Relaxed crystal structures

Cs6OS2 (Fm-3m), relaxed in r2SCAN+rVV10:
{"group": "Fm-3m", "cell": {"a": 10.827}, "sites": [["S", "8c", 0.25, 0.25, 0.25], ["O", "4a", 0, 0, 0], ["Cs", "24e", 0.2495, 0, 0]]}

Cs6OS2 (I4/m), relaxed in r2SCAN+rVV10:
{"group": "I4/m", "cell": {"a": 7.66, "c": 10.938}, "sites": [["O", "2a", 0, 0, 0], ["S", "4d", 0, 0.5, 0.25], ["Cs", "4e", 0, 0, 0.2481], ["Cs", "8h", 0.296, 0.2004, 0]]}

Cs6OSe2 (Fm-3m), relaxed in r2SCAN+rVV10:
{"group": "Fm-3m", "cell": {"a": 11.005}, "sites": [["Se", "8c", 0.25, 0.25, 0.25], ["O", "4a", 0, 0, 0], ["Cs", "24e", 0.2478, 0, 0]]}

Cs2SeF6 (Fm-3m), relaxed in r2SCAN+rVV10:
{"group": "Fm-3m", "cell": {"a": 8.963}, "sites": [["Cs", "8c", 0.25, 0.25, 0.25], ["Se", "4a", 0, 0, 0], ["F", "24e", 0.2172, 0, 0]]}
